Relaxed structures from a DFT study of an As dangling bond (backed by one Al, one Ga and one In) near the interface of Al2O3 on As-terminated In0.5Ga0.5As(001)

They can include metastable forms and reference structures, such as a clean host or a free molecule. Learned potentials proposed many of the starting structures, and made any amorphous part.

A reaction's end (Al58As56Ga24H5In24O81, charge -1), relaxed in r2SCAN:
248
Lattice="11.849 0 0 0 11.7451 0 -0.5169 -0.4714 31.2563" pbc="T T T"
As 0.93 0.729 0.216
As 7.941 2.073 0.236
As 4.128 4.692 0.191
As 8.113 7.728 0.25
As 10.637 4.809 0.388
H 5.237 5.712 0.398
As 0.658 6.483 0.494
As 3.459 9.336 0.625
As 9.598 9.687 0.637
In 11.796 2.739 1.567
In 5.78 8.705 1.559
Ga 2.64 11.449 1.605
Ga 8.517 -0.01 1.743
In 5.713 2.92 1.688
Ga 2.616 5.693 1.897
Ga 8.997 5.915 1.85
In 11.68 8.589 1.894
As 4.099 1.28 3.01
As 10.078 1.365 3.106
As 7.38 4.398 3.111
As 4.179 7.166 3.177
As 7.247 10.156 3.203
As 1.414 4.096 3.295
As 1.387 10.113 3.305
As 10.124 7.256 3.512
Ga 8.684 2.805 4.58
In 5.651 11.642 4.648
Ga 2.843 2.701 4.679
In 5.707 5.696 4.7
Ga 2.804 8.616 4.678
In 11.578 11.598 4.678
In 11.715 5.62 4.785
Ga 8.638 8.722 4.771
As 1.417 1.272 6.125
As 7.319 1.337 6.081
As 4.125 10.121 6.143
As 4.168 4.172 6.165
As 10.021 4.195 6.158
As 1.454 7.161 6.167
As 7.279 7.199 6.17
As 10.021 10.155 6.197
In 11.673 2.749 7.613
Ga 2.797 5.675 7.609
Ga 8.665 5.707 7.61
In 11.655 8.637 7.609
Ga 2.753 11.557 7.625
Ga 8.655 11.624 7.615
In 5.765 2.744 7.661
In 5.712 8.673 7.666
As 4.149 1.259 9.095
As 10.055 1.296 9.069
As 1.413 4.24 9.072
As 7.321 4.26 9.115
As 4.128 7.141 9.08
As 10.039 7.168 9.064
As 1.394 10.099 9.085
As 7.326 10.152 9.102
Ga 2.792 2.764 10.525
Ga 8.711 2.774 10.529
In 11.621 5.686 10.542
Ga 2.764 8.603 10.544
In 5.713 5.732 10.618
Ga 8.67 8.634 10.558
In 5.716 11.544 10.644
In 11.648 11.573 10.552
As 7.37 1.341 12.03
As 1.389 1.351 11.98
As 10.066 4.19 12.032
As 1.372 7.129 12.004
As 4.177 9.956 12.028
As 10.073 10.102 12.024
As 4.135 4.191 12.057
As 7.267 7.246 12.054
Ga 2.8 11.536 13.272
Ga 8.638 5.703 13.372
Ga 8.88 -0.002 13.474
Ga 2.69 5.629 13.491
In -0.173 8.628 13.508
In -0.114 2.832 13.57
In 5.817 2.802 13.571
In 5.915 8.834 13.82
As 4.16 1.182 14.78
As 1.448 10.214 14.821
As 4.043 7.086 14.854
As 10 7.083 14.863
As 10.237 1.398 15.128
As 7.334 4.406 15.05
As 1.435 4.202 15.16
As 7.849 10.579 15.359
Ga 2.884 8.77 16.221
H 8.761 11.438 16.28
In 5.624 -0.225 16.432
Ga 2.797 2.447 16.413
Ga 8.884 8.639 16.427
Ga 8.739 2.935 16.469
In 5.482 5.69 16.536
In 11.571 5.745 16.473
In -0.061 11.476 16.62
As 0.829 7.909 17.509
As 6.578 7.92 17.499
As 2.147 0.534 17.821
H 8.353 0.462 17.838
As 7.246 1.509 17.807
As 4.529 3.5 17.777
As 4.662 9.538 17.858
As 10.75 9.392 17.997
As 9.992 4.546 18.258
H 1.215 7.576 18.938
Al 2.989 3.993 19.436
O 9.625 -0.225 19.727
O 1.393 4.7 19.766
O 6.884 5.91 19.841
Al -0.179 3.781 19.866
Al 6.913 7.869 19.893
O -0.001 1.992 19.964
Al 8.64 5.739 19.975
Al 1.572 1.083 20.086
Al 7.464 1.806 20.2
O 6.942 9.649 20.167
O 4.529 0.405 20.325
O 8.764 7.516 20.405
Al 10.403 1.077 20.488
O 9.143 2.362 20.534
Al 8.336 10.704 20.493
O 3.816 5.196 20.562
Al 5.632 10.863 20.605
Al 4.504 2.031 20.723
O 2.728 2.542 20.68
O 6.103 2.861 20.721
O 7.137 0.207 20.936
Al 5.476 5.772 20.878
Al 2.126 5.878 21.042
O 5.456 7.542 21.084
O 1.145 -0.076 21.306
O 2.631 7.555 21.412
O 11.149 3.887 21.603
O 8.747 4.988 21.611
O 0.382 6.425 21.605
Al 9.845 8.282 21.648
O -0.306 8.929 21.852
O 9.125 9.907 21.87
Al 9.339 3.354 22.022
Al 4.148 8.35 21.999
O 4.74 10.069 22.002
O 10.499 0.764 22.274
O 6.238 5.169 22.421
Al 1.078 7.886 22.392
Al 0.654 10.435 22.376
O 4.418 2.689 22.495
Al 6.176 3.367 22.468
O 1.988 4.796 22.503
O 7.794 2.585 22.649
Al 0.188 5.02 22.629
Al 2.706 3.216 22.696
Al 7.928 5.934 22.917
O 9.293 7.197 22.984
O 1.934 9.429 23.039
Al 9.741 10.893 23.2
Al 11.415 1.871 23.329
O 1.241 2.449 23.299
Al 4.798 11.007 23.564
O 5.892 0.773 23.746
O 10.098 3.019 23.683
O 4.109 7.747 23.709
O 11.409 10.759 23.821
O 8.475 0.051 24.006
Al 7.474 1.507 24.012
O 3.533 0.54 24.106
O 1.239 7.322 24.09
O 7.098 7.094 24.227
O 6.116 3.178 24.316
O 11.444 5.195 24.317
Al 4.631 1.971 24.419
O 8.317 4.886 24.385
O 6.139 10.034 24.358
O 9.064 9.466 24.526
O 3.222 3.319 24.608
Al 8.82 7.746 24.619
Al 2.589 8.591 24.557
Al 5.4 7.21 24.774
O 3.773 9.994 24.841
Al 9.959 4.319 24.902
Al 7.721 10.471 24.949
O -0.027 1.426 25.01
Al 6.683 4.654 25.104
Al 1.535 2.417 25.194
O 5.12 5.506 25.263
Al 0.826 6.096 25.316
Al -0.127 -0.261 25.397
Al 3.023 -0.274 25.66
O 7.9 1.685 25.807
Al 3.608 4.632 25.796
O 2.487 5.921 25.934
O 1.36 10.758 25.928
O 9.579 6.987 25.954
Al 5.324 9.872 25.978
O 0.985 3.711 26.228
O 2.458 1.323 26.275
O 4.941 1.988 26.253
O 5.332 8.114 26.307
O 2.249 8.457 26.317
O 10.322 0.057 26.481
O 9.861 3.477 26.45
Al 9.531 1.685 26.597
O 7.115 10.275 26.587
O 6.821 4.11 26.749
Al 6.555 2.346 26.759
O 0.308 6.724 26.9
O 4.417 11.131 26.872
Al 10.598 7.561 27.239
O 11.153 9.262 27.261
Al 1.147 9.571 27.335
O 3.515 3.871 27.442
Al 3.505 2.051 27.527
Al 2.156 6.998 27.469
Al 1.111 3.673 27.968
Al 5.213 7.635 28.039
Al 10.631 10.835 27.988
O 3.843 6.541 28.244
Al 9.698 3.72 28.308
Al 6.762 4.862 28.343
Al 7.695 10.031 28.251
O 9.383 1.944 28.369
O 6.9 2.036 28.425
O 6.596 6.597 28.411
O 8.41 8.477 28.365
O 0.474 11.143 28.364
O 1.855 2.145 28.61
Al 4.754 11.231 28.638
O 11.361 4.117 28.675
O 1.691 5.309 28.692
O 1.778 8.458 28.655
O 9.053 11.126 28.716
O 8.47 4.928 28.754
O 10.351 6.77 28.83
O 4.708 9.172 28.775
O 4.456 1.352 28.893
Al 3.624 4.904 28.97
O 6.549 11.183 29.003
Al 8.447 6.872 29.093
Al 8.002 0.818 29.204
O 5.429 4.114 29.209
O 2.981 11.049 29.181
Al 1.557 0.472 29.346
Al -0.076 5.744 29.345
Al 3.064 9.285 29.582
Al 5.669 2.37 29.702
H 9.519 9.415 30.467

A reaction's end (Al58As56Ga24H5In24O81, charge -1), relaxed in r2SCAN:
248
Lattice="11.849 0 0 0 11.7451 0 -0.5169 -0.4714 31.2563" pbc="T T T"
As 0.942 0.732 0.225
As 7.944 2.071 0.229
As 4.135 4.696 0.191
As 8.124 7.73 0.256
As 10.649 4.814 0.392
H 5.242 5.72 0.391
As 0.669 6.485 0.481
As 3.482 9.346 0.63
As 9.612 9.69 0.633
In 11.809 2.744 1.568
In 5.802 8.706 1.557
Ga 2.659 11.457 1.605
Ga 8.531 -0.006 1.737
In 5.728 2.93 1.678
Ga 2.627 5.697 1.893
Ga 9.013 5.92 1.854
In 11.702 8.591 1.881
As 4.122 1.287 3.01
As 10.094 1.366 3.106
As 7.397 4.4 3.109
As 4.197 7.169 3.174
As 7.271 10.157 3.206
As 1.431 4.098 3.296
As 1.407 10.114 3.301
As 10.149 7.263 3.51
Ga 8.704 2.81 4.576
In 5.675 11.647 4.642
Ga 2.864 2.703 4.676
In 5.728 5.7 4.694
Ga 2.825 8.619 4.672
In 11.602 11.6 4.672
In 11.735 5.625 4.782
Ga 8.668 8.728 4.769
As 1.444 1.268 6.126
As 7.346 1.339 6.078
As 4.151 10.124 6.138
As 4.191 4.175 6.163
As 10.043 4.198 6.156
As 1.479 7.16 6.165
As 7.307 7.202 6.164
As 10.061 10.152 6.203
Ga 8.693 -0.115 7.604
In 11.699 2.749 7.606
Ga 2.818 5.673 7.605
Ga 8.695 5.718 7.604
In 11.693 8.629 7.622
Ga 2.788 11.556 7.625
In 5.789 2.744 7.654
In 5.741 8.677 7.654
As 4.177 1.262 9.098
As 10.088 1.294 9.068
As 1.44 4.236 9.068
As 7.354 4.259 9.101
As 4.161 7.141 9.069
As 10.073 7.162 9.077
As 1.443 10.092 9.097
As 7.36 10.157 9.086
Ga 2.815 2.766 10.53
Ga 8.744 2.776 10.525
Ga 2.803 8.584 10.549
Ga 8.724 8.671 10.545
In 5.728 5.702 10.593
In 11.655 5.667 10.556
In -0.159 11.576 10.553
In 5.786 11.578 10.626
As 1.43 1.342 11.982
As 7.397 1.37 12.034
As 10.102 4.161 12.037
As 1.407 7.127 12.003
As 7.335 7.204 11.998
As 4.211 10.009 12.002
As 10.114 10.112 12.024
As 4.16 4.19 12.06
Ga 2.839 -0.182 13.322
Ga 8.674 5.666 13.385
Ga 8.808 -0.074 13.476
Ga 2.708 5.62 13.492
In -0.141 8.62 13.506
In -0.138 2.731 13.593
In 5.822 2.803 13.598
In 5.787 8.604 13.619
As 4.182 1.192 14.829
As 10.03 7.067 14.833
As 1.47 10.213 14.819
As 4.061 7.044 14.943
As 7.468 10.222 14.891
As 10.174 1.266 15.127
As 1.416 4.185 15.13
As 7.396 4.365 15.052
Ga 8.84 8.686 16.275
Ga 2.916 8.825 16.256
In 5.785 -0.163 16.429
Ga 2.783 2.46 16.445
Ga 8.74 2.821 16.505
In 11.566 5.731 16.487
In 5.588 5.641 16.595
In -0.071 11.451 16.63
As 0.82 7.921 17.479
As 6.62 7.931 17.509
As 7.117 1.679 17.74
As 2.128 0.523 17.821
As 4.492 3.494 17.822
As 4.716 9.596 17.833
As 10.686 9.37 17.904
H 7.994 10.241 18.117
H 8.05 10.998 18.06
As 9.968 4.526 18.245
H 1.142 7.625 18.93
Al 2.919 4.027 19.425
O 9.676 -0.244 19.748
O 1.336 4.733 19.803
O 6.849 5.915 19.847
Al -0.213 3.79 19.877
Al 6.887 7.863 19.926
O -0.015 2.006 19.962
Al 8.609 5.729 19.969
Al 1.554 1.095 20.091
Al 7.455 1.789 20.078
O 6.902 9.619 20.247
O 4.509 0.414 20.326
O 8.747 7.505 20.407
Al 8.327 10.695 20.431
Al 10.387 1.094 20.485
O 9.113 2.365 20.518
O 3.776 5.199 20.577
Al 5.62 10.878 20.622
Al 4.495 2.059 20.67
O 2.697 2.554 20.672
O 6.117 2.844 20.711
O 7.136 0.209 20.865
Al 5.44 5.762 20.891
Al 2.094 5.887 21.071
O 5.415 7.529 21.096
O 1.125 -0.07 21.304
O 2.595 7.566 21.425
O 11.12 3.883 21.613
O 8.722 4.98 21.603
O 0.347 6.431 21.637
Al 9.814 8.285 21.658
O -0.332 8.934 21.848
O 9.1 9.914 21.851
Al 9.308 3.34 22.02
Al 4.117 8.356 22.005
O 4.702 10.076 22.005
O 10.473 0.789 22.276
O 6.219 5.155 22.423
Al 1.043 7.893 22.411
Al 0.631 10.44 22.368
O 4.402 2.695 22.471
Al 6.169 3.345 22.453
O 1.96 4.797 22.523
Al 0.158 5.014 22.642
O 7.788 2.588 22.678
Al 2.689 3.211 22.667
Al 7.907 5.924 22.911
O 9.269 7.188 22.985
O 1.902 9.437 23.05
Al 9.72 10.925 23.159
Al 11.399 1.886 23.33
O 1.229 2.445 23.292
Al 4.772 11.01 23.563
O 5.872 0.772 23.736
O 10.085 3.028 23.69
O 4.08 7.751 23.715
O 11.379 10.769 23.806
O 8.454 0.043 24.005
Al 7.455 1.499 24.014
O 3.512 0.543 24.108
O 1.21 7.335 24.111
O 7.073 7.085 24.228
O 6.088 3.174 24.315
O 11.423 5.199 24.331
Al 4.612 1.975 24.408
O 8.296 4.888 24.386
O 6.115 10.033 24.355
O 9.044 9.449 24.526
O 3.207 3.314 24.603
Al 8.797 7.733 24.622
Al 2.565 8.599 24.563
Al 5.376 7.21 24.772
O 3.752 9.997 24.845
Al 9.935 4.324 24.903
Al 7.705 10.456 24.938
O -0.041 1.429 25.009
Al 6.656 4.655 25.089
Al 1.527 2.416 25.186
O 5.094 5.507 25.261
Al 0.806 6.097 25.326
Al -0.148 -0.261 25.382
Al 3.003 -0.272 25.66
O 7.887 1.683 25.806
Al 3.585 4.63 25.787
O 2.469 5.923 25.94
O 1.336 10.757 25.926
O 9.563 6.979 25.96
Al 5.306 9.874 25.975
O 4.925 1.982 26.25
O 0.978 3.709 26.227
O 2.439 1.321 26.279
O 5.315 8.115 26.307
O 2.236 8.461 26.328
O 10.31 0.057 26.478
O 9.845 3.479 26.45
Al 9.519 1.686 26.588
O 7.098 10.274 26.581
Al 6.539 2.351 26.747
O 6.803 4.115 26.739
O 0.294 6.719 26.92
O 4.399 11.13 26.873
Al 10.58 7.563 27.24
O 11.139 9.26 27.266
Al 1.132 9.573 27.339
O 3.505 3.87 27.438
Al 3.497 2.049 27.519
Al 2.148 7.001 27.472
Al 1.101 3.668 27.964
Al 5.204 7.636 28.037
Al 10.619 10.838 27.981
O 3.833 6.544 28.248
Al 7.682 10.033 28.242
Al 9.686 3.72 28.299
Al 6.75 4.861 28.333
O 9.373 1.943 28.365
O 6.89 2.042 28.416
O 6.586 6.597 28.415
O 8.395 8.478 28.368
O 0.46 11.142 28.372
O 1.845 2.145 28.614
Al 4.744 11.233 28.634
O 11.35 4.119 28.669
O 1.686 5.301 28.695
O 1.766 8.459 28.664
O 9.042 11.125 28.712
O 8.457 4.924 28.755
O 10.334 6.771 28.833
O 4.701 9.173 28.777
O 4.445 1.353 28.892
Al 3.614 4.902 28.961
O 6.539 11.188 28.998
Al 8.433 6.87 29.087
Al 7.992 0.82 29.19
O 5.419 4.114 29.206
O 2.972 11.049 29.184
Al 1.55 0.472 29.343
Al -0.081 5.75 29.323
Al 3.059 9.286 29.581
Al 5.661 2.37 29.691
H 9.522 9.415 30.46

A reaction's end (Al58As56Ga24H5In24O81, charge -1), relaxed in HSE06:
248
Lattice="11.849 0 0 0 11.7451 0 -0.5169 -0.4714 31.2563" pbc="T T T"
As 0.901 0.701 0.191
As 7.99 2.037 0.187
As 4.189 4.745 0.234
As 8.118 7.756 0.238
As 10.656 4.85 0.43
H 5.29 5.773 0.438
As 0.668 6.511 0.534
As 3.426 9.317 0.625
As 9.598 9.695 0.628
In 11.804 2.74 1.544
In 5.768 8.738 1.54
Ga 2.637 11.461 1.582
Ga 8.524 0.006 1.724
In 5.743 2.932 1.652
Ga 2.637 5.727 1.909
Ga 8.997 5.952 1.864
In 11.68 8.627 1.891
As 4.107 1.311 2.988
As 10.082 1.388 3.101
As 7.38 4.414 3.101
As 4.185 7.211 3.19
As 7.237 10.186 3.188
As 1.409 4.116 3.281
As 1.383 10.146 3.305
As 10.124 7.305 3.518
In 5.642 -0.071 4.631
Ga 8.687 2.839 4.575
Ga 2.84 2.73 4.666
In 5.708 5.721 4.686
Ga 2.796 8.652 4.684
In 11.575 11.63 4.673
In 11.713 5.65 4.764
Ga 8.628 8.772 4.768
As 1.402 1.312 6.125
As 7.298 1.381 6.075
As 4.115 10.172 6.145
As 4.155 4.218 6.16
As 10.015 4.246 6.155
As 1.433 7.194 6.169
As 7.259 7.245 6.16
As 10.012 10.206 6.206
Ga 8.64 -0.058 7.618
In 11.659 2.794 7.604
Ga 2.778 5.712 7.618
Ga 8.656 5.773 7.6
In 11.639 8.674 7.608
Ga 2.738 11.605 7.629
In 5.743 2.79 7.652
In 5.692 8.716 7.655
As 4.116 1.327 9.101
As 10.037 1.368 9.082
As 1.382 4.278 9.083
As 7.299 4.32 9.094
As 4.109 7.198 9.087
As 10.022 7.227 9.079
As 1.361 10.153 9.091
As 7.287 10.214 9.097
Ga 8.689 2.864 10.54
In 11.595 5.725 10.547
Ga 2.706 8.639 10.543
Ga 8.67 8.745 10.549
In 5.698 -0.108 10.629
In 11.627 -0.1 10.566
Ga 2.751 2.811 10.561
In 5.692 5.763 10.602
As 1.339 1.399 12.035
As 7.328 1.434 12.017
As 1.304 7.196 12.013
As 7.305 7.272 12.009
As 4.076 10.096 11.991
As 10.045 10.197 12.046
As 4.1 4.266 12.059
As 10.044 4.262 12.07
Ga 2.691 -0.166 13.405
Ga 8.724 0.016 13.491
Ga 2.63 5.691 13.487
Ga 8.675 5.803 13.46
In 5.68 8.684 13.521
In 11.6 8.682 13.528
In -0.212 2.835 13.628
In 5.767 2.868 13.567
As 4.1 1.276 14.795
As 7.277 10.326 14.823
As 3.994 7.173 14.862
As 1.331 10.19 14.944
As 7.294 4.491 15.021
As 9.964 7.233 15.005
As 1.307 4.329 15.143
As 10.073 1.382 15.164
Ga 8.469 8.77 16.281
In 5.599 -0.139 16.402
Ga 2.706 2.588 16.361
Ga 2.791 8.749 16.363
Ga 8.723 3.09 16.469
In 5.426 5.738 16.498
In -0.144 6.072 16.635
In -0.206 -0.229 16.695
As 6.461 7.928 17.544
As 2.082 0.565 17.689
As 7.21 1.623 17.723
As 4.53 3.558 17.662
H 8.409 0.671 17.76
H 8.838 11.016 17.817
As 4.673 9.642 17.872
As 1.352 7.701 18.055
As 9.814 9.863 18.053
As 10.051 4.627 18.218
H 2.421 6.618 18.205
Al 3.045 3.946 19.422
O 0.039 2.081 19.844
O 1.458 4.673 19.771
O 6.905 5.813 19.811
Al -0.132 3.86 19.865
Al 6.95 7.748 19.929
Al 1.579 1.103 19.963
Al 8.659 5.634 20.015
Al 7.455 1.752 20.14
O 6.958 9.497 20.179
O 4.593 0.307 20.392
O 9.115 2.37 20.445
Al 8.468 10.447 20.382
O 2.804 2.434 20.458
O 8.77 7.395 20.486
Al 5.706 10.753 20.538
Al 10.528 1.288 20.596
O 3.85 5.128 20.562
O 7.278 0.067 20.657
O 9.947 11.43 20.72
O 6.075 2.711 20.78
Al 4.466 1.902 20.852
Al 5.504 5.669 20.866
Al 2.174 5.851 21.028
O 5.498 7.428 21.094
O 1.028 -0.027 21.165
O 2.69 7.522 21.414
O 11.214 3.887 21.618
O 8.741 4.867 21.627
O 0.438 6.409 21.584
Al 9.798 8.199 21.791
O -0.336 8.882 21.815
Al 4.219 8.285 21.985
O 8.953 9.72 22.006
O 4.808 9.992 21.979
Al 9.393 3.25 22.101
Al 0.625 10.434 22.224
Al 1.111 7.903 22.316
O 10.441 1.373 22.387
O 6.241 5.06 22.399
O 4.346 2.663 22.536
Al 6.204 3.261 22.506
O 2.016 4.79 22.527
Al 9.77 11.263 22.591
O 7.839 2.484 22.687
Al 0.206 5.057 22.654
Al 7.898 5.825 22.907
O 1.916 9.483 22.942
Al 2.751 3.307 22.999
O 9.305 7.032 23.064
Al 11.399 2.221 23.55
O 1.286 2.474 23.509
Al 4.857 10.962 23.523
O 11.312 10.965 23.516
O 5.937 0.75 23.68
O 4.117 7.729 23.703
O 10.11 3.363 23.821
O 8.563 -0.12 23.868
Al 7.567 1.335 23.985
O 1.292 7.396 24.036
O 3.592 0.513 24.118
O 7.045 7.032 24.212
O 6.077 3.156 24.328
O 6.201 10.004 24.322
O 8.227 4.902 24.433
O -0.271 5.272 24.358
Al 4.687 1.913 24.464
Al 2.603 8.641 24.476
O 3.284 3.308 24.744
Al 8.775 7.474 24.718
Al 5.381 7.192 24.791
O 3.814 9.977 24.784
Al 7.862 10.279 24.872
O 9.075 9.107 24.974
Al 6.632 4.618 25.124
Al 9.94 4.679 25.09
Al -0.235 -0.289 25.192
O -0.176 1.497 25.15
O 5.102 5.502 25.326
Al 0.895 6.229 25.285
Al 1.522 2.355 25.363
Al 3.027 -0.335 25.623
O 8.006 1.643 25.723
O 1.277 10.736 25.749
Al 3.623 4.628 25.904
O 9.69 6.519 25.92
Al 5.401 9.87 25.943
O 2.497 5.913 25.957
O 2.259 8.473 26.249
O 2.492 1.231 26.325
O 5.009 1.889 26.275
O 5.352 8.111 26.319
O 10.294 -0.048 26.384
O 1.03 3.626 26.384
Al 9.687 1.702 26.479
O 9.874 3.542 26.485
O 7.138 10.302 26.526
Al 6.649 2.276 26.699
O 6.812 4.05 26.76
O 0.354 6.741 26.896
O 4.406 11.039 26.863
Al 10.582 7.463 27.22
O 11.157 9.168 27.223
Al 1.125 9.548 27.241
Al 2.178 7.034 27.442
O 3.584 3.817 27.504
Al 3.569 1.986 27.552
Al 10.658 10.772 27.872
Al 5.214 7.595 28.04
Al 1.115 3.586 28.098
Al 7.761 9.945 28.141
O 3.83 6.504 28.245
O 8.478 8.353 28.205
O 9.465 1.862 28.283
Al 9.708 3.662 28.296
O 0.505 11.085 28.281
O 6.98 1.948 28.366
Al 6.764 4.798 28.354
O 6.587 6.539 28.425
O 1.804 8.463 28.594
Al 4.801 11.146 28.619
O 1.918 2.071 28.666
O 9.112 11.019 28.671
O 11.358 4.03 28.777
O 8.47 4.867 28.776
O 1.696 5.207 28.791
O 10.371 6.683 28.821
O 4.718 9.117 28.81
O 4.53 1.267 28.893
Al 3.608 4.871 29.008
O 6.613 11.075 28.96
Al 8.077 0.723 29.116
Al 8.462 6.803 29.075
O 3.015 11.016 29.195
Al 1.573 0.392 29.321
O 5.481 4.027 29.26
Al -0.074 5.669 29.4
Al 5.765 2.279 29.646
Al 3.063 9.26 29.567
H 9.5 9.449 30.458

A reaction's end (Al58As56Ga24H5In24O81, charge -1), relaxed in HSE06:
248
Lattice="11.849 0 0 0 11.7451 0 -0.5169 -0.4714 31.2563" pbc="T T T"
As 0.907 0.717 0.215
As 7.959 2.092 0.188
As 4.168 4.729 0.201
As 8.127 7.765 0.257
As 10.666 4.845 0.393
H 5.267 5.763 0.386
As 0.675 6.511 0.491
As 3.451 9.336 0.637
As 9.614 9.709 0.625
In 11.816 2.759 1.544
In 5.792 8.74 1.54
In 5.741 2.943 1.646
Ga 2.655 11.475 1.587
Ga 8.534 0.024 1.713
Ga 9.016 5.943 1.848
Ga 2.64 5.729 1.886
In 11.705 8.622 1.869
As 4.13 1.311 2.986
As 10.099 1.395 3.088
As 7.396 4.415 3.089
As 4.207 7.201 3.167
As 7.268 10.187 3.18
As 1.43 4.121 3.273
As 1.405 10.141 3.292
As 10.156 7.293 3.495
Ga 8.709 2.838 4.562
In 5.676 11.674 4.622
Ga 2.867 2.729 4.655
In 5.736 5.725 4.674
Ga 2.827 8.648 4.663
In 11.602 11.63 4.654
In 11.74 5.651 4.758
Ga 8.668 8.76 4.75
As 1.44 1.299 6.109
As 7.342 1.367 6.061
As 4.197 4.206 6.142
As 10.052 4.233 6.141
As 1.473 7.188 6.149
As 7.305 7.231 6.145
As 4.157 10.158 6.125
As 10.064 10.185 6.184
Ga 8.695 -0.083 7.59
In 5.792 2.778 7.633
In 11.702 2.783 7.588
Ga 2.821 5.705 7.587
Ga 8.7 5.755 7.59
In 5.745 8.709 7.635
In 11.694 8.664 7.602
Ga 2.789 11.593 7.612
As 4.183 1.304 9.082
As 10.096 1.33 9.053
As 1.435 4.272 9.053
As 7.353 4.293 9.083
As 4.166 7.177 9.051
As 10.078 7.206 9.065
As 1.436 10.129 9.083
As 7.359 10.188 9.072
In -0.159 -0.131 10.543
Ga 2.818 2.81 10.515
Ga 8.748 2.813 10.51
In 11.658 5.711 10.535
Ga 2.805 8.623 10.531
Ga 8.728 8.712 10.542
In 5.79 -0.126 10.603
In 5.732 5.739 10.571
As 1.432 1.383 11.968
As 7.397 1.404 12.02
As 4.165 4.239 12.046
As 10.113 4.203 12.018
As 1.404 7.168 11.988
As 7.334 7.235 11.985
As 4.222 10.05 11.978
As 10.118 10.159 12.026
Ga 2.848 -0.144 13.301
Ga 8.682 5.7 13.372
Ga 8.804 -0.031 13.485
Ga 2.715 5.673 13.484
In -0.136 8.662 13.494
In -0.126 2.783 13.573
In 5.825 2.842 13.567
In 5.795 8.65 13.594
As 4.192 1.239 14.809
As 10.031 7.112 14.819
As 1.472 10.262 14.802
As 4.06 7.123 14.926
As 7.436 10.269 14.89
As 7.351 4.431 15.04
As 10.171 1.355 15.108
As 1.416 4.241 15.119
Ga 8.835 8.741 16.246
Ga 2.922 8.894 16.259
In 5.76 -0.095 16.444
Ga 2.808 2.521 16.415
Ga 8.691 2.904 16.476
In 11.57 5.789 16.471
In -0.074 -0.224 16.585
In 5.547 5.714 16.584
As 0.816 7.986 17.444
As 6.622 7.967 17.524
As 2.148 0.557 17.773
As 7.559 1.276 17.752
As 4.577 3.51 17.772
As 10.696 9.429 17.847
As 4.746 9.632 17.841
As 10.015 4.557 18.241
H 8.181 10.854 18.228
H 8.14 10.088 18.375
H 1.123 7.689 18.898
Al 3.009 3.976 19.434
O 1.422 4.707 19.769
O 9.781 -0.295 19.908
O 0.015 2.027 19.893
Al -0.152 3.811 19.868
O 6.902 5.906 19.852
Al 6.908 7.838 19.949
Al 8.667 5.741 19.979
Al 1.563 1.078 20.057
Al 7.443 1.786 20.058
O 6.907 9.579 20.309
O 4.505 0.357 20.371
Al 10.404 1.171 20.421
Al 8.339 10.662 20.398
O 9.101 2.395 20.486
O 8.77 7.511 20.451
O 2.749 2.517 20.647
O 3.83 5.17 20.571
Al 5.634 10.835 20.638
O 6.104 2.796 20.732
O 7.151 0.184 20.827
Al 4.502 1.981 20.761
Al 5.488 5.723 20.88
Al 2.148 5.857 21.058
O 5.444 7.482 21.121
O 1.058 -0.082 21.256
O 2.624 7.544 21.412
O 11.196 3.829 21.623
O 8.787 4.944 21.587
O 0.399 6.379 21.619
Al 9.753 8.299 21.765
O -0.361 8.874 21.855
O 9.07 9.94 21.916
Al 9.343 3.3 22.044
Al 4.144 8.32 22.016
O 4.719 10.04 22.025
O 10.456 0.988 22.248
Al 0.608 10.403 22.314
O 6.261 5.097 22.4
Al 1.055 7.865 22.377
O 4.42 2.659 22.509
Al 6.204 3.287 22.489
O 2.025 4.792 22.523
O 7.824 2.516 22.692
Al 2.74 3.223 22.746
Al 0.221 4.982 22.652
Al 7.923 5.82 22.884
Al 9.756 11.195 22.935
O 9.121 7.179 23.041
O 1.887 9.433 23.007
Al 11.431 2.006 23.334
O 1.269 2.464 23.305
Al 4.795 10.987 23.578
O 10.122 3.112 23.727
O 4.061 7.733 23.726
O 11.313 10.812 23.696
O 5.902 0.76 23.75
O 8.489 -0.064 24.024
Al 7.501 1.425 24.033
O 3.549 0.528 24.125
O 1.216 7.354 24.087
O 6.101 3.202 24.337
O 8.32 4.828 24.342
O -0.358 5.207 24.329
Al 4.645 1.961 24.44
O 6.977 6.814 24.438
O 6.121 9.998 24.362
Al 2.544 8.615 24.541
O 3.21 3.278 24.626
Al 8.708 7.503 24.767
O 3.748 9.981 24.833
Al 5.265 7.149 24.854
O 8.954 9.171 24.882
O -0.025 1.411 24.966
Al 9.956 4.429 24.969
Al 7.736 10.329 24.96
Al 6.641 4.772 25.054
Al 1.54 2.371 25.208
Al -0.179 -0.279 25.304
O 4.985 5.455 25.3
Al 0.807 6.159 25.32
Al 2.995 -0.302 25.654
O 7.92 1.68 25.785
Al 3.517 4.581 25.833
O 1.299 10.722 25.856
O 2.434 5.903 25.96
O 9.629 6.646 25.97
Al 5.304 9.863 25.983
O 2.445 1.274 26.294
O 4.935 1.984 26.264
O 1.004 3.641 26.259
O 5.267 8.107 26.343
O 2.216 8.444 26.302
O 10.33 0.063 26.449
O 9.862 3.481 26.467
Al 9.54 1.695 26.583
O 7.039 10.29 26.595
Al 6.563 2.409 26.68
O 6.82 4.173 26.705
O 0.295 6.726 26.926
O 4.368 11.096 26.881
Al 10.548 7.5 27.234
O 11.113 9.21 27.232
Al 1.101 9.54 27.302
Al 3.499 2.009 27.536
O 3.471 3.831 27.477
Al 2.134 6.994 27.476
Al 10.614 10.804 27.924
Al 1.111 3.631 27.99
Al 5.178 7.625 28.071
Al 7.685 10 28.214
O 6.9 2.032 28.347
Al 9.684 3.712 28.303
Al 6.746 4.865 28.32
O 3.812 6.526 28.262
O 8.421 8.434 28.292
O 0.456 11.09 28.34
O 9.378 1.929 28.358
O 6.569 6.598 28.445
O 1.844 2.098 28.629
O 1.765 8.457 28.64
Al 4.747 11.206 28.639
O 11.352 4.087 28.688
O 1.674 5.271 28.72
O 9.041 11.099 28.661
O 8.446 4.914 28.765
O 10.334 6.741 28.845
O 4.691 9.161 28.81
O 4.462 1.323 28.897
Al 3.6 4.884 28.976
O 6.55 11.157 29.005
Al 7.987 0.799 29.136
Al 8.435 6.856 29.098
O 5.425 4.094 29.187
O 2.971 11.041 29.2
Al 1.531 0.43 29.331
Al -0.089 5.715 29.343
Al 5.694 2.352 29.636
Al 3.037 9.282 29.581
H 9.512 9.44 30.449
